Relaxed structures from a DFT study of BuPO3H2 adsorbed on Si(100)-(2×1), with one OH and one H on each dimer, and every OH on the same side of the row

They can include metastable forms and reference structures, such as a clean host or a free molecule. Learned potentials proposed many of the starting structures, and made any amorphous part.

A slab (C4H59O11PSi112), relaxed in r2SCAN+rVV10 with the first 64 atoms held:
187
Lattice="15.3747 0 0 0 15.3747 0 0 0 35" pbc="T T F"
H 1.139 0 5.006
H 2.704 0 5.006
H 4.983 0 5.006
H 6.548 0 5.006
H 8.827 0 5.006
H 10.392 0 5.006
H 12.671 0 5.006
H 14.235 0 5.006
H 1.137 3.844 5
H 2.707 3.844 5
H 4.98 3.844 5
H 6.551 3.844 5
H 8.824 3.844 5
H 10.395 3.844 5
H 12.668 3.844 5
H 14.238 3.844 5
H 1.139 7.687 5.006
H 2.704 7.687 5.006
H 4.983 7.687 5.006
H 6.548 7.687 5.006
H 8.827 7.687 5.006
H 10.392 7.687 5.006
H 12.671 7.687 5.006
H 14.235 7.687 5.006
H 1.137 11.531 5
H 2.707 11.531 5
H 4.98 11.531 5
H 6.551 11.531 5
H 8.824 11.531 5
H 10.395 11.531 5
H 12.668 11.531 5
H 14.238 11.531 5
Si 0 0 5.928
Si 3.844 0 5.928
Si 7.687 0 5.928
Si 11.531 0 5.928
Si 0 3.844 5.928
Si 3.844 3.844 5.928
Si 7.687 3.844 5.928
Si 11.531 3.844 5.928
Si 0 7.687 5.928
Si 3.844 7.687 5.928
Si 7.687 7.687 5.928
Si 11.531 7.687 5.928
Si 0 11.531 5.928
Si 3.844 11.531 5.928
Si 7.687 11.531 5.928
Si 11.531 11.531 5.928
Si 0 1.922 7.287
Si 3.844 1.922 7.287
Si 7.687 1.922 7.287
Si 11.531 1.922 7.287
Si 0 5.766 7.287
Si 3.844 5.766 7.287
Si 7.687 5.766 7.287
Si 11.531 5.766 7.287
Si 0 9.609 7.287
Si 3.844 9.609 7.287
Si 7.687 9.609 7.287
Si 11.531 9.609 7.287
Si 0 13.453 7.287
Si 3.844 13.453 7.287
Si 7.687 13.453 7.287
Si 11.531 13.453 7.287
Si 1.921 1.956 8.645
Si 5.768 1.956 8.648
Si 9.606 1.956 8.646
Si 13.454 1.954 8.642
Si 1.92 5.736 8.644
Si 5.768 5.734 8.648
Si 9.605 5.734 8.645
Si 13.455 5.738 8.642
Si 1.921 9.642 8.642
Si 5.767 9.642 8.646
Si 9.608 9.639 8.644
Si 13.453 9.639 8.644
Si 1.916 13.424 8.642
Si 5.772 13.43 8.649
Si 9.603 13.42 8.64
Si 13.459 13.415 8.639
Si 1.912 0.002 9.922
Si 5.785 0.008 9.936
Si 1.918 7.691 9.921
Si 5.765 7.689 9.926
Si 9.605 7.686 9.925
Si 13.449 7.688 9.927
Si 9.59 15.372 9.916
Si 13.471 15.369 9.91
Si 1.92 3.845 10.083
Si 5.776 3.843 10.091
Si 9.593 3.845 10.086
Si 13.46 3.847 10.075
Si 1.919 11.533 10.075
Si 5.767 11.535 10.08
Si 9.609 11.532 10.076
Si 13.455 11.528 10.08
Si 3.838 7.677 11.241
Si 7.686 7.667 11.248
Si 11.525 7.668 11.247
Si 15.373 7.677 11.244
Si 3.842 15.347 11.218
Si 11.533 15.322 11.187
Si 7.699 0.022 11.291
Si 15.373 0.003 11.265
Si 0 3.837 11.489
Si 3.847 3.842 11.471
Si 7.686 3.832 11.52
Si 11.53 3.853 11.453
Si 0.002 11.527 11.479
Si 3.839 11.528 11.47
Si 7.691 11.538 11.478
Si 11.531 11.516 11.473
Si 11.53 1.792 12.608
Si 3.841 1.8 12.674
Si -0.001 5.859 12.732
Si 3.843 5.86 12.73
Si 11.526 5.852 12.741
Si 3.829 9.512 12.717
Si 7.684 9.511 12.71
Si 11.521 9.499 12.725
Si 15.368 9.504 12.727
Si 0.005 13.544 12.735
Si 3.839 13.541 12.722
Si 11.529 13.535 12.714
Si 7.688 13.552 12.745
Si 7.688 1.834 12.83
Si 15.37 1.83 12.774
Si 7.681 5.859 12.756
Si 1.947 1.213 13.95
Si 9.688 1.201 13.939
Si 13.39 1.194 13.905
Si 1.923 6.472 13.942
Si 5.757 6.512 13.936
Si 13.452 6.473 13.945
Si 5.754 8.924 13.929
Si 9.591 8.898 13.948
Si 13.44 8.896 13.949
Si 1.926 14.164 13.944
Si 9.621 14.158 13.946
Si 13.448 14.153 13.929
Si 5.71 1.176 13.972
Si 9.606 6.475 13.957
Si 1.91 8.895 13.952
Si 5.752 14.14 13.955
H 1.922 5.953 15.345
H 13.455 5.957 15.348
H 1.933 13.642 15.345
H 9.647 13.646 15.349
H 13.431 13.658 15.339
O 13.055 1.829 15.426
H 9.621 5.969 15.363
H 5.72 6.06 15.35
H 5.741 13.607 15.351
O 5.566 1.796 15.505
O 10.018 1.808 15.484
O 1.967 1.854 15.484
H 6.066 2.673 15.521
O 1.806 9.53 15.489
O 9.477 9.549 15.48
O 13.34 9.543 15.481
O 5.68 9.57 15.466
H 10.976 1.814 15.658
O 7.116 3.814 15.676
H 2.846 1.938 15.872
H 6.529 9.727 15.891
H 2.622 9.535 15.999
H 10.302 9.612 15.972
H 14.168 9.596 15.969
H 13.749 1.779 16.09
H 9.459 2.907 16.568
P 7.586 3.794 17.094
O 9.125 3.559 17.244
H 5.264 5.267 17.199
H 3.609 7.155 17.222
H 6.351 2.048 17.341
H 7.8 6.081 17.402
H 6.038 7.646 17.408
O 6.835 2.66 17.924
C 7.281 5.309 17.981
C 5.786 5.631 18.091
C 5.525 7.127 18.225
C 4.044 7.47 18.175
H 3.882 8.544 18.282
H 5.355 5.09 18.938
H 7.767 5.263 18.958
H 3.488 6.968 18.971
H 5.97 7.496 19.156

A slab (C4H59O11PSi112), relaxed in r2SCAN+rVV10 with the first 64 atoms held:
187
Lattice="15.3747 0 0 0 15.3747 0 0 0 35" pbc="T T F"
H 1.139 0 5.006
H 2.704 0 5.006
H 4.983 0 5.006
H 6.548 0 5.006
H 8.827 0 5.006
H 10.392 0 5.006
H 12.671 0 5.006
H 14.235 0 5.006
H 1.137 3.844 5
H 2.707 3.844 5
H 4.98 3.844 5
H 6.551 3.844 5
H 8.824 3.844 5
H 10.395 3.844 5
H 12.668 3.844 5
H 14.238 3.844 5
H 1.139 7.687 5.006
H 2.704 7.687 5.006
H 4.983 7.687 5.006
H 6.548 7.687 5.006
H 8.827 7.687 5.006
H 10.392 7.687 5.006
H 12.671 7.687 5.006
H 14.235 7.687 5.006
H 1.137 11.531 5
H 2.707 11.531 5
H 4.98 11.531 5
H 6.551 11.531 5
H 8.824 11.531 5
H 10.395 11.531 5
H 12.668 11.531 5
H 14.238 11.531 5
Si 0 0 5.928
Si 3.844 0 5.928
Si 7.687 0 5.928
Si 11.531 0 5.928
Si 0 3.844 5.928
Si 3.844 3.844 5.928
Si 7.687 3.844 5.928
Si 11.531 3.844 5.928
Si 0 7.687 5.928
Si 3.844 7.687 5.928
Si 7.687 7.687 5.928
Si 11.531 7.687 5.928
Si 0 11.531 5.928
Si 3.844 11.531 5.928
Si 7.687 11.531 5.928
Si 11.531 11.531 5.928
Si 0 1.922 7.287
Si 3.844 1.922 7.287
Si 7.687 1.922 7.287
Si 11.531 1.922 7.287
Si 0 5.766 7.287
Si 3.844 5.766 7.287
Si 7.687 5.766 7.287
Si 11.531 5.766 7.287
Si 0 9.609 7.287
Si 3.844 9.609 7.287
Si 7.687 9.609 7.287
Si 11.531 9.609 7.287
Si 0 13.453 7.287
Si 3.844 13.453 7.287
Si 7.687 13.453 7.287
Si 11.531 13.453 7.287
Si 1.925 1.957 8.648
Si 5.763 1.955 8.645
Si 9.611 1.953 8.641
Si 13.451 1.954 8.644
Si 1.929 5.736 8.649
Si 5.757 5.739 8.646
Si 9.615 5.736 8.639
Si 13.447 5.735 8.642
Si 1.925 9.642 8.648
Si 5.761 9.639 8.649
Si 9.611 9.64 8.642
Si 13.451 9.645 8.643
Si 5.757 13.416 8.642
Si 9.616 13.416 8.637
Si 13.447 13.426 8.644
Si 1.93 13.429 8.65
Si 1.939 0.009 9.935
Si 13.447 0.003 9.926
Si 1.935 7.69 9.931
Si 5.744 7.688 9.935
Si 9.616 7.687 9.919
Si 13.44 7.69 9.915
Si 5.748 15.37 9.915
Si 9.628 15.368 9.908
Si 1.934 3.844 10.09
Si 5.75 3.848 10.081
Si 9.619 3.846 10.072
Si 13.449 3.845 10.078
Si 1.931 11.534 10.085
Si 5.753 11.53 10.086
Si 9.616 11.529 10.076
Si 13.451 11.536 10.08
Si 7.685 7.654 11.217
Si 15.367 7.663 11.212
Si 7.691 15.318 11.187
Si 0.002 15.351 11.227
Si 3.855 0.018 11.284
Si 11.53 0.003 11.262
Si 3.837 7.685 11.294
Si 11.528 7.688 11.257
Si 7.688 3.848 11.445
Si -0.001 3.84 11.464
Si 3.847 3.839 11.515
Si 11.531 3.841 11.487
Si 0.002 11.538 11.469
Si 3.84 11.527 11.509
Si 7.689 11.52 11.459
Si 11.532 11.527 11.487
Si 7.689 1.791 12.606
Si 0 1.808 12.682
Si 7.686 5.849 12.722
Si 11.532 5.862 12.735
Si 15.367 5.858 12.712
Si 7.68 9.487 12.672
Si 15.36 9.496 12.667
Si 0.005 13.549 12.738
Si 7.688 13.531 12.715
Si 11.536 13.548 12.736
Si 3.856 1.836 12.807
Si 11.526 1.832 12.765
Si 3.835 5.854 12.778
Si 3.831 9.517 12.799
Si 11.526 9.513 12.756
Si 3.835 13.558 12.751
Si 5.846 1.19 13.927
Si 9.549 1.199 13.904
Si 13.474 1.218 13.947
Si 5.777 6.472 13.95
Si 9.604 6.472 13.937
Si 13.457 6.478 13.938
Si 9.57 8.894 13.934
Si 13.471 8.901 13.945
Si 5.776 14.151 13.94
Si 9.604 14.157 13.93
Si 13.457 14.169 13.947
Si 1.886 1.229 13.976
Si 1.893 6.472 13.953
Si 1.851 8.891 13.954
Si 5.798 8.894 13.958
Si 1.912 14.179 13.974
H 9.594 5.961 15.342
H 13.468 5.957 15.339
H 5.804 13.649 15.347
H 9.588 13.661 15.341
H 13.458 13.652 15.349
O 9.224 1.849 15.42
H 1.81 5.974 15.355
H 5.84 5.963 15.352
H 1.905 13.641 15.367
O 6.163 1.783 15.477
O 1.793 1.916 15.483
O 13.474 1.864 15.482
H 2.414 2.697 15.525
O 1.562 9.523 15.471
O 5.878 9.522 15.498
O 9.367 9.541 15.461
O 13.488 9.546 15.477
H 7.115 1.874 15.65
O 3.567 3.843 15.759
H 6.774 9.66 15.827
H 14.348 1.998 15.862
H 14.37 9.652 15.853
H 10.146 9.564 16.026
H 9.925 1.805 16.078
H 2.235 9.385 16.147
H 3.816 6.678 16.606
H 5.314 2.212 16.769
H 3.934 9.257 17.043
P 3.851 3.729 17.218
O 4.817 2.542 17.57
H 5.57 5.258 17.635
H 2.004 2.759 17.708
C 3.788 6.49 17.685
C 4.535 5.192 17.983
H 2.732 6.384 17.953
O 2.546 3.464 18.09
C 3.716 8.993 18.082
H 5.46 7.742 18.191
H 2.635 8.93 18.237
C 4.393 7.675 18.43
H 4.089 9.815 18.694
H 4.575 4.996 19.059
H 4.325 7.493 19.508

A slab (C4H59O11PSi112), relaxed in r2SCAN+rVV10 with the first 64 atoms held:
187
Lattice="15.3747 0 0 0 15.3747 0 0 0 35" pbc="T T F"
H 1.139 0 5.006
H 2.704 0 5.006
H 4.983 0 5.006
H 6.548 0 5.006
H 8.827 0 5.006
H 10.392 0 5.006
H 12.671 0 5.006
H 14.235 0 5.006
H 1.137 3.844 5
H 2.707 3.844 5
H 4.98 3.844 5
H 6.551 3.844 5
H 8.824 3.844 5
H 10.395 3.844 5
H 12.668 3.844 5
H 14.238 3.844 5
H 1.139 7.687 5.006
H 2.704 7.687 5.006
H 4.983 7.687 5.006
H 6.548 7.687 5.006
H 8.827 7.687 5.006
H 10.392 7.687 5.006
H 12.671 7.687 5.006
H 14.235 7.687 5.006
H 1.137 11.531 5
H 2.707 11.531 5
H 4.98 11.531 5
H 6.551 11.531 5
H 8.824 11.531 5
H 10.395 11.531 5
H 12.668 11.531 5
H 14.238 11.531 5
Si 0 0 5.928
Si 3.844 0 5.928
Si 7.687 0 5.928
Si 11.531 0 5.928
Si 0 3.844 5.928
Si 3.844 3.844 5.928
Si 7.687 3.844 5.928
Si 11.531 3.844 5.928
Si 0 7.687 5.928
Si 3.844 7.687 5.928
Si 7.687 7.687 5.928
Si 11.531 7.687 5.928
Si 0 11.531 5.928
Si 3.844 11.531 5.928
Si 7.687 11.531 5.928
Si 11.531 11.531 5.928
Si 0 1.922 7.287
Si 3.844 1.922 7.287
Si 7.687 1.922 7.287
Si 11.531 1.922 7.287
Si 0 5.766 7.287
Si 3.844 5.766 7.287
Si 7.687 5.766 7.287
Si 11.531 5.766 7.287
Si 0 9.609 7.287
Si 3.844 9.609 7.287
Si 7.687 9.609 7.287
Si 11.531 9.609 7.287
Si 0 13.453 7.287
Si 3.844 13.453 7.287
Si 7.687 13.453 7.287
Si 11.531 13.453 7.287
Si 1.921 1.956 8.645
Si 5.768 1.956 8.648
Si 9.607 1.955 8.646
Si 13.454 1.954 8.642
Si 1.92 5.736 8.644
Si 5.768 5.734 8.648
Si 9.605 5.734 8.645
Si 13.455 5.737 8.642
Si 1.921 9.642 8.642
Si 5.767 9.642 8.646
Si 9.608 9.639 8.644
Si 13.453 9.638 8.644
Si 1.916 13.424 8.642
Si 5.772 13.43 8.649
Si 9.603 13.42 8.64
Si 13.459 13.415 8.639
Si 1.912 0.001 9.921
Si 5.785 0.008 9.936
Si 1.918 7.69 9.921
Si 5.765 7.689 9.926
Si 9.605 7.686 9.925
Si 13.449 7.687 9.927
Si 9.59 15.372 9.916
Si 13.471 15.368 9.91
Si 1.92 3.845 10.082
Si 5.776 3.843 10.09
Si 9.593 3.845 10.086
Si 13.46 3.847 10.075
Si 1.919 11.533 10.076
Si 5.767 11.535 10.081
Si 9.609 11.531 10.076
Si 13.455 11.528 10.08
Si 3.838 7.677 11.241
Si 7.686 7.667 11.248
Si 11.525 7.668 11.247
Si 15.373 7.676 11.244
Si 3.842 15.347 11.218
Si 11.533 15.321 11.187
Si 7.699 0.022 11.291
Si 15.373 0.003 11.265
Si 0 3.837 11.489
Si 3.847 3.842 11.47
Si 7.686 3.831 11.519
Si 11.53 3.852 11.452
Si 0.002 11.526 11.479
Si 3.839 11.527 11.471
Si 7.691 11.537 11.478
Si 11.531 11.515 11.473
Si 11.53 1.792 12.608
Si 3.841 1.8 12.673
Si -0.001 5.859 12.732
Si 3.844 5.859 12.729
Si 11.526 5.851 12.741
Si 3.829 9.511 12.718
Si 7.684 9.51 12.71
Si 11.521 9.498 12.726
Si 15.368 9.503 12.726
Si 0.005 13.544 12.735
Si 3.839 13.54 12.722
Si 11.529 13.535 12.714
Si 7.688 13.551 12.745
Si 7.688 1.833 12.83
Si 15.37 1.83 12.773
Si 7.681 5.859 12.755
Si 1.947 1.213 13.949
Si 9.689 1.2 13.939
Si 13.39 1.194 13.905
Si 1.923 6.472 13.942
Si 5.757 6.509 13.936
Si 13.452 6.472 13.945
Si 5.755 8.922 13.93
Si 9.591 8.896 13.949
Si 13.44 8.896 13.949
Si 1.926 14.164 13.944
Si 9.621 14.157 13.945
Si 13.447 14.153 13.929
Si 5.709 1.177 13.97
Si 9.606 6.474 13.957
Si 1.91 8.894 13.952
Si 5.752 14.141 13.955
H 1.922 5.953 15.345
H 5.723 6.05 15.348
H 13.455 5.957 15.348
H 1.933 13.642 15.344
H 9.647 13.645 15.349
H 13.431 13.658 15.34
O 13.055 1.831 15.425
H 9.62 5.966 15.363
H 5.741 13.609 15.351
O 5.563 1.797 15.503
O 10.021 1.806 15.484
O 1.969 1.855 15.483
H 6.071 2.67 15.527
O 1.804 9.529 15.489
O 9.476 9.547 15.48
O 13.341 9.543 15.481
O 5.681 9.571 15.466
H 10.979 1.821 15.653
O 7.123 3.802 15.707
H 2.848 1.94 15.869
H 6.53 9.725 15.892
H 2.618 9.528 16.002
H 10.301 9.61 15.973
H 14.17 9.597 15.967
H 13.748 1.78 16.09
H 9.444 2.858 16.601
P 7.576 3.757 17.131
H 3.692 7.194 17.14
H 5.292 5.265 17.201
H 6.314 2.027 17.347
O 9.108 3.49 17.296
H 6.125 7.625 17.388
H 7.848 6.033 17.48
O 6.791 2.633 17.942
C 7.289 5.268 18.032
C 5.8 5.632 18.099
C 4.106 7.517 18.1
C 5.576 7.136 18.2
H 3.972 8.597 18.181
H 5.334 5.117 18.943
H 3.515 7.046 18.889
H 7.744 5.193 19.022
H 6.004 7.511 19.135

A slab (C4H59O11PSi112), relaxed in r2SCAN+rVV10 with the first 64 atoms held:
187
Lattice="15.3747 0 0 0 15.3747 0 0 0 35" pbc="T T F"
H 1.139 0 5.006
H 2.704 0 5.006
H 4.983 0 5.006
H 6.548 0 5.006
H 8.827 0 5.006
H 10.392 0 5.006
H 12.671 0 5.006
H 14.235 0 5.006
H 1.137 3.844 5
H 2.707 3.844 5
H 4.98 3.844 5
H 6.551 3.844 5
H 8.824 3.844 5
H 10.395 3.844 5
H 12.668 3.844 5
H 14.238 3.844 5
H 1.139 7.687 5.006
H 2.704 7.687 5.006
H 4.983 7.687 5.006
H 6.548 7.687 5.006
H 8.827 7.687 5.006
H 10.392 7.687 5.006
H 12.671 7.687 5.006
H 14.235 7.687 5.006
H 1.137 11.531 5
H 2.707 11.531 5
H 4.98 11.531 5
H 6.551 11.531 5
H 8.824 11.531 5
H 10.395 11.531 5
H 12.668 11.531 5
H 14.238 11.531 5
Si 0 0 5.928
Si 3.844 0 5.928
Si 7.687 0 5.928
Si 11.531 0 5.928
Si 0 3.844 5.928
Si 3.844 3.844 5.928
Si 7.687 3.844 5.928
Si 11.531 3.844 5.928
Si 0 7.687 5.928
Si 3.844 7.687 5.928
Si 7.687 7.687 5.928
Si 11.531 7.687 5.928
Si 0 11.531 5.928
Si 3.844 11.531 5.928
Si 7.687 11.531 5.928
Si 11.531 11.531 5.928
Si 0 1.922 7.287
Si 3.844 1.922 7.287
Si 7.687 1.922 7.287
Si 11.531 1.922 7.287
Si 0 5.766 7.287
Si 3.844 5.766 7.287
Si 7.687 5.766 7.287
Si 11.531 5.766 7.287
Si 0 9.609 7.287
Si 3.844 9.609 7.287
Si 7.687 9.609 7.287
Si 11.531 9.609 7.287
Si 0 13.453 7.287
Si 3.844 13.453 7.287
Si 7.687 13.453 7.287
Si 11.531 13.453 7.287
Si 1.918 1.952 8.646
Si 5.768 1.956 8.64
Si 9.607 1.955 8.642
Si 13.456 1.954 8.648
Si 1.918 5.733 8.645
Si 5.768 5.735 8.643
Si 9.607 5.738 8.643
Si 13.457 5.732 8.649
Si 1.919 9.643 8.646
Si 5.768 9.636 8.64
Si 9.609 9.642 8.644
Si 13.454 9.644 8.645
Si 1.914 13.423 8.645
Si 5.771 13.417 8.637
Si 9.605 13.421 8.643
Si 13.459 13.431 8.651
Si 1.898 -0.001 9.928
Si 9.598 0.001 9.918
Si 13.469 0.01 9.941
Si 1.919 7.688 9.922
Si 5.765 7.686 9.924
Si 9.607 7.69 9.924
Si 13.453 7.69 9.923
Si 5.777 15.373 9.904
Si 1.914 3.842 10.084
Si 5.769 3.846 10.077
Si 9.604 3.847 10.076
Si 13.466 3.839 10.092
Si 1.915 11.534 10.084
Si 5.772 11.524 10.07
Si 9.61 11.531 10.081
Si 13.456 11.535 10.083
Si -0.001 7.68 11.246
Si 3.841 7.665 11.241
Si 7.685 7.677 11.246
Si 11.53 7.676 11.242
Si 3.846 15.335 11.19
Si 11.525 15.351 11.22
Si 0.002 0.014 11.306
Si 7.681 15.37 11.252
Si 0.009 3.817 11.515
Si 3.843 3.841 11.463
Si 7.687 3.839 11.483
Si 11.529 3.841 11.463
Si 3.852 11.516 11.457
Si 7.687 11.527 11.478
Si 11.533 11.531 11.476
Si 15.369 11.545 11.496
Si 3.826 1.789 12.639
Si 7.677 1.825 12.748
Si 11.519 1.809 12.678
Si 0.007 5.859 12.732
Si 3.843 5.85 12.736
Si 7.687 5.858 12.733
Si 11.529 5.854 12.726
Si 3.838 9.501 12.71
Si 7.68 9.506 12.728
Si 11.525 9.505 12.721
Si 15.37 9.51 12.728
Si 3.846 13.532 12.687
Si 7.685 13.545 12.732
Si 11.54 13.548 12.725
Si 0.026 1.825 12.849
Si 15.368 13.556 12.779
Si 5.71 1.202 13.902
Si 9.611 1.203 13.937
Si 1.925 6.482 13.949
Si 5.766 6.475 13.945
Si 9.611 6.476 13.943
Si 13.454 6.474 13.934
Si 1.919 8.908 13.949
Si 5.748 8.899 13.946
Si 9.601 8.899 13.949
Si 13.441 8.899 13.949
Si 1.956 14.127 13.945
Si 5.752 14.156 13.922
Si 9.614 14.157 13.93
Si 2.002 1.162 14.002
Si 13.4 1.201 13.962
Si 13.43 14.164 13.996
H 13.449 5.945 15.337
H 5.766 5.96 15.348
H 9.615 5.957 15.345
H 2.067 13.478 15.276
H 9.619 13.649 15.336
H 5.73 13.652 15.33
O 5.429 1.87 15.416
H 1.922 5.964 15.351
H 13.328 13.6 15.371
O 2.345 1.835 15.513
O 9.557 1.84 15.477
O 13.128 1.866 15.508
H 13.087 2.828 15.514
O 9.509 9.543 15.482
O 13.336 9.538 15.485
O 1.839 9.565 15.478
O 5.621 9.553 15.474
H 3.29 2.028 15.62
O 0.101 15.37 15.742
H 2.68 9.69 15.931
H 10.361 1.729 15.992
H 6.155 1.854 16.047
H 6.438 9.605 15.981
H 10.342 9.612 15.959
H 14.161 9.575 15.98
H 13.555 1.15 16.984
H 1.613 1.5 16.985
H 3.705 11.818 17.07
P 0.016 0.138 17.226
H 2.223 13.876 17.221
H 1.238 11.58 17.303
O 13.972 0.628 17.711
H 14.974 13.266 17.656
O 1.086 1.166 17.758
C 3.263 11.502 18.019
H 3.329 10.413 18.077
C 1.823 11.985 18.136
C 1.716 13.506 18.117
C 0.262 13.994 18.137
H 3.884 11.907 18.821
H 2.255 13.937 18.964
H 1.367 11.596 19.053
H 15.265 14.132 19.156
